Relaxed structures: P213 CoSi(100) on Pm-3m SrTiO3(100)

4 cells of CoSi(100) on 5 of SrTiO3(100), with [001] along [012]; the film is strained by −0.3% and −0.3% in the plane and +0.4% along its normal. The learned potential PET-MAD placed the film on the substrate, for up to three pairs of terminations. DFT then relaxed up to 6 Å on each side of the interface, with the rest of the substrate held and the rest of the film rigid, and the same atoms of each slab alone.

The interface (48 Co, 75 O, 48 Si, 25 Sr and 25 Ti atoms), relaxed in r2SCAN+rVV10:
221
Lattice="3.902 7.804 0 -7.804 3.902 0 0 0 44.8" pbc="T T F"
O -1.954 1.948 6.681
O -5.856 5.85 6.681
O -1.954 5.85 6.681
O 1.948 5.85 6.681
O -1.954 9.752 6.681
Sr -7.8 3.904 6.889
Sr -3.898 3.904 6.889
Sr 0.004 3.904 6.889
Sr -3.898 7.806 6.889
Sr 0.004 7.806 6.889
O -0.001 1.949 8.627
Ti -1.95 1.952 8.581
O -5.854 3.9 8.626
O -1.952 3.9 8.626
O 1.95 3.9 8.626
Ti -5.852 5.854 8.581
O -3.903 5.851 8.627
Ti -1.95 5.854 8.581
O -0.001 5.851 8.627
Ti 1.952 5.854 8.581
O -1.952 7.802 8.626
O 1.95 7.802 8.626
O -3.903 9.753 8.627
Ti -1.95 9.756 8.581
O -0.001 9.753 8.627
O -1.952 1.949 10.592
Sr -7.802 3.903 10.634
Sr -3.9 3.903 10.634
Sr 0.002 3.903 10.634
O -5.854 5.851 10.592
O -1.952 5.851 10.592
O 1.95 5.851 10.592
Sr -3.9 7.805 10.634
Sr 0.002 7.805 10.634
O -1.952 9.753 10.592
O -3.902 1.951 12.527
Ti -1.951 1.951 12.527
O 0 1.951 12.527
O -5.853 3.902 12.527
O -1.951 3.902 12.527
O 1.951 3.902 12.527
Ti -5.853 5.853 12.527
O -3.902 5.853 12.527
Ti -1.951 5.853 12.527
O 0 5.853 12.527
Ti 1.951 5.853 12.527
O -1.951 7.804 12.527
O 1.951 7.804 12.527
O -3.902 9.755 12.527
Ti -1.951 9.755 12.527
Sr 0 0 14.478
O -1.951 1.951 14.478
Sr -3.902 3.902 14.478
Sr 0 3.902 14.478
O -5.853 5.853 14.478
O -1.951 5.853 14.478
O 1.951 5.853 14.478
Sr -3.902 7.804 14.478
Sr 0 7.804 14.478
O -1.951 9.755 14.478
O -3.902 1.951 16.429
Ti -1.951 1.951 16.429
O 0 1.951 16.429
O -5.853 3.902 16.429
O -1.951 3.902 16.429
O 1.951 3.902 16.429
Ti -5.853 5.853 16.429
O -3.902 5.853 16.429
Ti -1.951 5.853 16.429
O 0 5.853 16.429
Ti 1.951 5.853 16.429
O -1.951 7.804 16.429
O 1.951 7.804 16.429
O -3.902 9.755 16.429
Ti -1.951 9.755 16.429
Sr 0 0 18.38
O -1.951 1.951 18.38
Sr -3.902 3.902 18.38
Sr 0 3.902 18.38
O -5.853 5.853 18.38
O -1.951 5.853 18.38
O 1.951 5.853 18.38
Sr -3.902 7.804 18.38
Sr 0 7.804 18.38
O -1.951 9.755 18.38
O -3.911 9.752 20.243
Ti -1.946 1.956 20.302
O -5.857 3.901 20.314
O -1.941 3.888 20.305
O -3.884 5.862 20.25
Ti -1.962 5.854 20.311
Ti 1.977 5.854 20.326
O 1.942 7.823 20.294
Ti -1.958 9.765 20.298
O -3.917 1.962 20.35
O 0.005 1.954 20.373
O 1.942 3.934 20.372
Ti -5.832 5.847 20.376
O 0.001 5.856 20.399
O -1.935 7.79 20.356
Sr 0.038 7.822 22.233
O -2.12 9.77 22.223
Sr 0.009 0.018 22.284
O -1.978 1.926 22.297
Sr -3.924 3.941 22.311
Sr 0.008 3.884 22.256
O -2.089 5.728 22.3
O -5.671 5.857 22.25
O 2.097 6.02 22.326
Sr -3.906 7.766 22.315
O -0.027 1.951 23.965
O -5.861 3.892 24.032
O 1.933 3.902 24.032
O 0.041 5.884 23.98
O -1.908 7.802 23.954
O -0.008 9.746 24.012
Ti -1.794 5.975 24.146
Ti -1.931 9.786 24.075
Ti -2.002 2.054 24.168
Ti 1.962 5.679 24.214
O -1.96 3.902 24.33
Ti -6.039 5.766 24.329
O -3.905 9.735 24.36
O -3.804 5.889 24.555
O 2.011 7.87 24.649
Si -3.76 5.679 26.245
Co -1.923 3.951 26.294
Si 2.225 7.648 26.323
Co -3.889 9.769 26.303
Si 0.343 3.706 26.524
Co -6.005 5.872 26.645
Co -0.161 7.872 26.588
Si -1.613 9.583 26.692
Si -3.06 2.106 27.137
Si -7.029 3.966 27.07
Si -1.164 5.939 27.103
Si -5.01 7.893 27.111
Co 1.291 5.737 27.243
Co -0.729 1.792 27.331
Co -4.606 3.824 27.336
Co -2.72 7.61 27.351
Co 1.408 8.082 28.546
Co -0.584 4.202 28.566
Si -2.845 4.385 28.564
Co -4.455 6.143 28.626
Si 2.987 6.309 28.596
Co -2.568 10.052 28.611
Si 0.997 2.426 28.712
Si -0.92 8.238 28.661
Si -1.561 2.18 29.428
Si -5.446 4.149 29.43
Si 0.43 6.089 29.404
Si -3.502 8.027 29.45
Co -0.037 0.441 29.497
Co -3.923 2.39 29.481
Co 1.93 4.355 29.488
Co -1.966 6.288 29.485
Si 0.164 3.781 30.824
Co -2.125 3.955 30.761
Si -3.733 5.713 30.824
Co -6.035 5.903 30.797
Si 2.116 7.665 30.818
Co -0.174 7.843 30.776
Si -1.779 9.624 30.826
Co -4.081 9.802 30.777
Si -3.124 2.062 31.638
Si -7.026 4.013 31.638
Si -1.174 5.963 31.638
Si -5.075 7.915 31.638
Co -0.747 1.84 31.683
Co -4.649 3.791 31.683
Co 1.204 5.742 31.683
Co -2.699 7.693 31.683
Si 1.022 2.423 33.012
Co -0.585 4.194 32.965
Si -2.88 4.374 33.012
Co -4.487 6.145 32.965
Si 2.973 6.325 33.012
Co 1.367 8.096 32.965
Si -0.929 8.276 33.012
Co -2.535 10.047 32.965
Si -1.54 2.176 33.826
Si -5.442 4.127 33.826
Si 0.411 6.078 33.826
Si -3.491 8.029 33.826
Co -0.019 0.446 33.867
Co -3.921 2.397 33.867
Co 1.932 4.348 33.867
Co -1.97 6.299 33.867
Co -2.132 3.934 35.123
Co -6.034 5.885 35.123
Co -0.181 7.836 35.123
Co -4.083 9.787 35.123
Si 0.174 3.761 35.201
Si -3.727 5.712 35.201
Si 2.126 7.663 35.201
Si -1.776 9.614 35.201
Co -0.75 1.846 36.005
Si -3.129 2.058 36.019
Co -4.651 3.797 36.005
Si -7.031 4.008 36.019
Co 1.201 5.748 36.005
Si -1.178 5.959 36.019
Co -2.7 7.699 36.005
Si -5.08 7.91 36.019
Co -0.6 4.161 37.285
Co -4.502 6.112 37.285
Co 1.351 8.063 37.285
Co -2.551 10.014 37.285
Si 1.004 2.409 37.519
Si -2.897 4.36 37.519
Si 2.955 6.311 37.519
Si -0.946 8.262 37.519
Co -0.017 0.486 38.101
Co -3.919 2.437 38.101
Co 1.934 4.388 38.101
Co -1.968 6.339 38.101
Si -1.615 2.184 38.167
Si -5.517 4.135 38.167
Si 0.336 6.086 38.167
Si -3.566 8.037 38.167

The strained slab of P213 CoSi(100) alone (48 Co and 48 Si atoms), relaxed in r2SCAN+rVV10:
96
Lattice="3.902 7.804 0 -7.804 3.902 0 0 0 25.6" pbc="T T F"
Si 0.282 3.733 6.962
Co -2.038 3.987 7.001
Si -3.62 5.684 6.962
Co -5.94 5.938 7.001
Si 2.233 7.635 6.962
Co -0.087 7.889 7.001
Si -1.669 9.586 6.962
Co -3.989 9.84 7.001
Si -3.067 2.069 7.585
Si -6.968 4.02 7.585
Si -1.116 5.971 7.585
Si -5.018 7.922 7.585
Co -0.709 1.827 7.796
Co -4.611 3.778 7.796
Co 1.242 5.729 7.796
Co -2.66 7.68 7.796
Si 1.071 2.447 9.098
Co -0.522 4.222 9.08
Si -2.831 4.398 9.098
Co -4.424 6.173 9.08
Si 3.022 6.349 9.098
Co 1.429 8.124 9.08
Si -0.88 8.3 9.098
Co -2.473 10.075 9.08
Si -1.502 2.215 9.911
Si -5.404 4.166 9.911
Si 0.449 6.117 9.911
Si -3.453 8.068 9.911
Co 0.022 0.474 9.964
Co -3.88 2.425 9.964
Co 1.973 4.376 9.964
Co -1.929 6.327 9.964
Si 0.21 3.798 11.299
Co -2.089 3.981 11.252
Si -3.692 5.75 11.299
Co -5.991 5.932 11.252
Si 2.161 7.7 11.299
Co -0.138 7.883 11.252
Si -1.741 9.651 11.299
Co -4.04 9.834 11.252
Si -3.082 2.091 12.115
Si -6.984 4.042 12.115
Si -1.131 5.993 12.115
Si -5.033 7.944 12.115
Co -0.705 1.869 12.16
Co -4.607 3.82 12.16
Co 1.246 5.771 12.16
Co -2.656 7.722 12.16
Co -0.542 4.223 13.441
Co -4.444 6.174 13.441
Co 1.409 8.125 13.441
Co -2.493 10.076 13.441
Si 1.064 2.452 13.489
Si -2.838 4.403 13.489
Si 3.015 6.354 13.489
Si -0.887 8.305 13.489
Co 0.024 0.475 14.343
Si -1.498 2.205 14.303
Co -3.878 2.426 14.343
Si -5.399 4.156 14.303
Co 1.975 4.377 14.343
Si 0.454 6.107 14.303
Co -1.927 6.328 14.343
Si -3.449 8.058 14.303
Co -2.089 3.963 15.599
Co -5.991 5.914 15.599
Co -0.138 7.865 15.599
Co -4.04 9.816 15.599
Si 0.217 3.79 15.678
Si -3.685 5.741 15.678
Si 2.168 7.692 15.678
Si -1.734 9.643 15.678
Co -0.707 1.875 16.481
Si -3.086 2.087 16.496
Co -4.609 3.826 16.481
Si -6.988 4.038 16.496
Co 1.244 5.777 16.481
Si -1.135 5.988 16.496
Co -2.658 7.728 16.481
Si -5.037 7.939 16.496
Co -0.557 4.19 17.762
Co -4.459 6.141 17.762
Co 1.394 8.092 17.762
Co -2.508 10.043 17.762
Si 1.047 2.438 17.995
Si -2.855 4.389 17.995
Si 2.998 6.34 17.995
Si -0.904 8.291 17.995
Co 0.025 0.515 18.577
Si -1.572 2.213 18.643
Co -3.877 2.466 18.577
Si -5.474 4.164 18.643
Co 1.976 4.417 18.577
Si 0.379 6.115 18.643
Co -1.926 6.368 18.577
Si -3.523 8.066 18.643

The interface (48 Co, 75 O, 48 Si, 25 Sr and 25 Ti atoms), relaxed in r2SCAN+rVV10:
221
Lattice="3.902 7.804 0 -7.804 3.902 0 0 0 44.8" pbc="T T F"
O -3.856 1.98 6.523
O 0.046 1.979 6.523
O -5.815 3.937 6.517
O -1.913 3.937 6.517
O -3.856 5.881 6.523
O 0.046 5.881 6.523
O -5.815 7.839 6.517
O -1.913 7.839 6.517
O 1.989 7.839 6.517
O -3.856 9.783 6.523
Ti -2.012 1.904 6.611
Ti -5.914 5.806 6.611
Ti -2.012 5.806 6.611
Ti 1.89 5.806 6.611
Ti -2.012 9.708 6.611
Sr -3.937 3.886 8.351
Sr -0.035 3.886 8.351
Sr -3.937 7.787 8.351
Sr -0.035 7.787 8.351
Sr 3.867 7.787 8.351
O -1.932 1.957 8.451
O -5.834 5.859 8.451
O -1.932 5.859 8.451
O 1.97 5.859 8.451
O -1.932 9.761 8.451
Ti -1.994 1.948 10.419
O -3.88 1.952 10.402
O 0.022 1.952 10.402
O -5.825 3.902 10.402
O -1.923 3.902 10.402
Ti -5.896 5.85 10.419
Ti -1.994 5.85 10.419
Ti 1.908 5.85 10.419
O -3.88 5.854 10.402
O 0.022 5.854 10.402
O -5.825 7.804 10.402
O -1.923 7.804 10.402
O 1.979 7.804 10.402
O -3.88 9.756 10.402
Ti -1.994 9.752 10.419
Sr 0 0 12.341
O -1.951 1.951 12.341
Sr -3.902 3.902 12.341
Sr 0 3.902 12.341
O -5.853 5.853 12.341
O -1.951 5.853 12.341
O 1.951 5.853 12.341
Sr -3.902 7.804 12.341
Sr 0 7.804 12.341
O -1.951 9.755 12.341
O -3.902 1.951 14.292
Ti -1.951 1.951 14.292
O 0 1.951 14.292
O -5.853 3.902 14.292
O -1.951 3.902 14.292
O 1.951 3.902 14.292
Ti -5.853 5.853 14.292
O -3.902 5.853 14.292
Ti -1.951 5.853 14.292
O 0 5.853 14.292
Ti 1.951 5.853 14.292
O -1.951 7.804 14.292
O 1.951 7.804 14.292
O -3.902 9.755 14.292
Ti -1.951 9.755 14.292
Sr 0 0 16.243
O -1.951 1.951 16.243
Sr -3.902 3.902 16.243
Sr 0 3.902 16.243
O -5.853 5.853 16.243
O -1.951 5.853 16.243
O 1.951 5.853 16.243
Sr -3.902 7.804 16.243
Sr 0 7.804 16.243
O -1.951 9.755 16.243
O -3.902 1.951 18.194
Ti -1.951 1.951 18.194
O 0 1.951 18.194
O -5.853 3.902 18.194
O -1.951 3.902 18.194
O 1.951 3.902 18.194
Ti -5.853 5.853 18.194
O -3.902 5.853 18.194
Ti -1.951 5.853 18.194
O 0 5.853 18.194
Ti 1.951 5.853 18.194
O -1.951 7.804 18.194
O 1.951 7.804 18.194
O -3.902 9.755 18.194
Ti -1.951 9.755 18.194
Sr -0.045 0.045 20.113
O -1.977 1.938 20.102
Sr -3.853 3.942 20.116
Sr -0.002 3.911 20.119
O 2.017 5.842 20.115
O -1.993 5.917 20.118
Sr -3.945 7.771 20.12
Sr 0.041 7.76 20.112
O -5.826 5.8 20.171
O -1.972 9.784 20.181
O 0.012 1.95 22.049
O -1.963 3.909 22.001
O 0.008 5.868 22.013
O 1.96 7.806 22.047
Ti -1.951 9.764 21.999
Ti -1.964 1.957 22.139
O -5.83 7.791 22.073
O -0.036 9.749 22.135
Ti -5.852 5.866 22.174
O -3.922 5.857 22.161
Ti -1.962 5.856 22.166
Ti 1.961 5.874 22.161
O -1.97 7.859 22.21
O -3.847 9.78 22.22
O -5.839 3.882 22.269
Sr -0.019 3.913 23.793
Sr -0.011 0.101 23.943
Sr 0.017 7.752 23.914
O -1.93 1.971 23.959
Sr -3.87 3.863 23.963
O -1.891 5.791 23.98
O 1.933 5.84 23.985
Sr -3.957 7.818 23.98
O -5.962 5.947 24.182
O -1.749 9.799 24.573
Si -1.933 9.71 26.242
Co -6.053 6.112 26.304
Co -2.168 4.076 26.719
Si -3.717 5.809 26.672
Si 2.001 7.793 26.721
Co -4.232 9.991 26.681
Si 0.12 3.866 26.751
Co -0.275 7.998 26.804
Si -6.981 4.095 27.231
Si -1.177 6.027 27.215
Si -3.118 2.132 27.267
Si -5.087 7.994 27.251
Co -4.719 3.882 27.41
Co -2.78 7.834 27.397
Co -0.803 1.905 27.482
Co 1.12 5.834 27.519
Co 1.032 3.463 28.745
Si -5.28 5.662 28.717
Co -0.995 9.405 28.714
Si -3.334 9.601 28.734
Si -1.386 3.703 28.803
Co -2.912 5.469 28.762
Co 2.941 7.429 28.774
Si 0.559 7.63 28.831
Si -1.978 7.408 29.54
Si -0.026 1.52 29.592
Co -2.339 1.71 29.649
Si -3.938 3.481 29.561
Co -6.23 3.665 29.608
Si 1.93 5.418 29.588
Co -0.394 5.594 29.641
Co -4.28 7.557 29.62
Co -2.17 4.07 30.924
Co -6.062 6.015 30.91
Co -0.228 7.977 30.929
Co -4.11 9.923 30.915
Si 0.216 3.845 30.969
Si -3.693 5.802 30.963
Si 2.163 7.751 30.975
Si -1.743 9.708 30.953
Co -0.783 1.959 31.825
Si -3.082 2.142 31.78
Co -4.685 3.91 31.825
Si -6.984 4.093 31.78
Co 1.168 5.862 31.825
Si -1.131 6.044 31.78
Co -2.734 7.812 31.825
Si -5.033 7.995 31.78
Co 1.002 3.502 33.107
Co -2.9 5.453 33.107
Co 2.953 7.404 33.107
Co -0.949 9.355 33.107
Si -1.378 3.725 33.154
Si -5.28 5.676 33.154
Si 0.573 7.627 33.154
Si -3.329 9.578 33.154
Si -0.039 1.527 33.968
Co -2.335 1.706 34.009
Si -3.941 3.478 33.968
Co -6.237 3.657 34.009
Si 1.912 5.429 33.968
Co -0.384 5.608 34.009
Si -1.99 7.38 33.968
Co -4.286 7.559 34.009
Si 0.201 3.85 35.343
Co -2.179 4.059 35.265
Si -3.701 5.801 35.343
Co -6.081 6.011 35.265
Si 2.152 7.752 35.343
Co -0.228 7.961 35.265
Si -1.75 9.703 35.343
Co -4.13 9.912 35.265
Co -0.777 1.961 36.147
Co -4.679 3.912 36.147
Co 1.174 5.863 36.147
Co -2.728 7.814 36.147
Si -3.082 2.136 36.161
Si -6.984 4.087 36.161
Si -1.131 6.038 36.161
Si -5.033 7.989 36.161
Co 0.985 3.47 37.427
Co -2.917 5.421 37.427
Co 2.936 7.372 37.427
Co -0.966 9.323 37.427
Si -1.379 3.702 37.661
Si -5.281 5.653 37.661
Si 0.572 7.604 37.661
Si -3.33 9.555 37.661
Co -2.305 1.731 38.243
Co -6.207 3.682 38.243
Co -0.354 5.633 38.243
Co -4.256 7.584 38.243
Si 0.013 1.472 38.309
Si -3.889 3.423 38.309
Si 1.964 5.374 38.309
Si -1.938 7.325 38.309
